Relaxed surfaces of N35Al33Ga2Au10 (P3m1)

Miller indices refer to the conventional cell with roughly a = 3.1 Å, c = 109.8 Å. A slab's termination, or an adsorbate's site, needn't be the most stable one. Unless it was free, the lattice is the bulk crystal's, which may come from another functional.

A (0001) slab (33 Al, 10 Au, 2 Ga and 35 N atoms, net moment 0.7 μB), relaxed in r2SCAN with the first 75 atoms held:
80
Lattice="3.1092 0 0 -1.5546 2.6926 0 0 0 121.7251" pbc="T T F"
N 0 1.795 11.561
Al 0 0 12.154
N 0 0 14.051
Al 0 1.795 14.644
N 0 1.795 16.541
Al 0 0 17.134
N 0 0 19.031
Al 0 1.795 19.624
N 0 1.795 21.521
Al 0 0 22.114
N 0 0 24.011
Al 0 1.795 24.604
N 0 1.795 26.502
Al 0 0 27.094
N 0 0 28.992
Al 0 1.795 29.584
N 0 1.795 31.482
Al 0 0 32.074
N 0 0 33.972
Al 0 1.795 34.565
N 0 1.795 36.462
Al 0 0 37.055
N 0 0 38.952
Al 0 1.795 39.545
N 0 1.795 41.442
Al 0 0 42.035
N 0 0 43.932
Al 0 1.795 44.525
N 0 1.795 46.422
Al 0 0 47.015
N 0 0 48.912
Al 0 1.795 49.505
N 0 1.795 51.402
Al 0 0 51.995
N 0 0 53.892
Al 0 1.795 54.485
N 0 1.795 56.382
Al 0 0 56.975
N 0 0 58.872
Al 0 1.795 59.465
N 0 1.795 61.362
Al 0 0 61.955
N 0 0 63.852
Al 0 1.795 64.445
N 0 1.795 66.342
Al 0 0 66.935
N 0 0 68.832
Al 0 1.795 69.425
N 0 1.795 71.322
Al 0 0 71.915
N 0 0 73.812
Al 0 1.795 74.405
N 0 1.795 76.302
Al 0 0 76.895
N 0 0 78.793
Al 0 1.795 79.385
N 0 1.795 81.283
Al 0 0 81.875
N 0 0 83.773
Al 0 1.795 84.366
N 0 1.795 86.263
Al 0 0 86.856
N 0 0 88.753
Al 0 1.795 89.344
N 0 1.795 91.242
Ga 0 0 91.914
N 0 0 93.849
Au 1.555 0.898 94.991
Au 0 1.795 97.108
Au 0 0 99.283
Au 1.555 0.898 101.478
Au 0 1.795 103.662
Au 0 0 105.843
Au 1.555 0.898 108.03
Au 0 1.795 110.212
Ga 0 0 7.076
N 0 0 9.086
Al 0 1.795 9.662
Au 0 0 112.386
Au 1.555 0.898 114.57

A (0001) slab (33 Al, 10 Au, 2 Ga and 35 N atoms, net moment 0.8 μB), relaxed in r2SCAN with the first 76 atoms held:
80
Lattice="3.1092 0 0 -1.5546 2.6926 0 0 0 121.3334" pbc="T T F"
Au 0 0 11.476
Au 1.555 0.898 13.662
Au 0 1.795 15.844
Au 0 0 18.036
Au 1.555 0.898 20.247
Ga 0 0 22.051
N 0 0 24.031
Al 0 1.795 24.603
N 0 1.795 26.502
Al 0 0 27.094
N 0 0 28.992
Al 0 1.795 29.585
N 0 1.795 31.482
Al 0 0 32.075
N 0 0 33.972
Al 0 1.795 34.565
N 0 1.795 36.462
Al 0 0 37.055
N 0 0 38.952
Al 0 1.795 39.545
N 0 1.795 41.442
Al 0 0 42.035
N 0 0 43.932
Al 0 1.795 44.525
N 0 1.795 46.422
Al 0 0 47.015
N 0 0 48.912
Al 0 1.795 49.505
N 0 1.795 51.402
Al 0 0 51.995
N 0 0 53.892
Al 0 1.795 54.485
N 0 1.795 56.382
Al 0 0 56.975
N 0 0 58.872
Al 0 1.795 59.465
N 0 1.795 61.362
Al 0 0 61.955
N 0 0 63.853
Al 0 1.795 64.445
N 0 1.795 66.343
Al 0 0 66.936
N 0 0 68.833
Al 0 1.795 69.426
N 0 1.795 71.323
Al 0 0 71.916
N 0 0 73.813
Al 0 1.795 74.406
N 0 1.795 76.303
Al 0 0 76.896
N 0 0 78.793
Al 0 1.795 79.386
N 0 1.795 81.283
Al 0 0 81.876
N 0 0 83.773
Al 0 1.795 84.366
N 0 1.795 86.263
Al 0 0 86.856
N 0 0 88.753
Al 0 1.795 89.346
N 0 1.795 91.243
Al 0 0 91.836
N 0 0 93.733
Al 0 1.795 94.326
N 0 1.795 96.223
Al 0 0 96.816
N 0 0 98.713
Al 0 1.795 99.306
N 0 1.795 101.203
Al 0 0 101.796
N 0 0 103.694
Al 0 1.795 104.285
N 0 1.795 106.183
Ga 0 0 106.855
N 0 0 108.79
Au 1.555 0.898 109.932
Au 1.555 0.898 7.114
Au 0 1.795 9.299
Au 0 1.795 112.036
Au 0 0 114.182
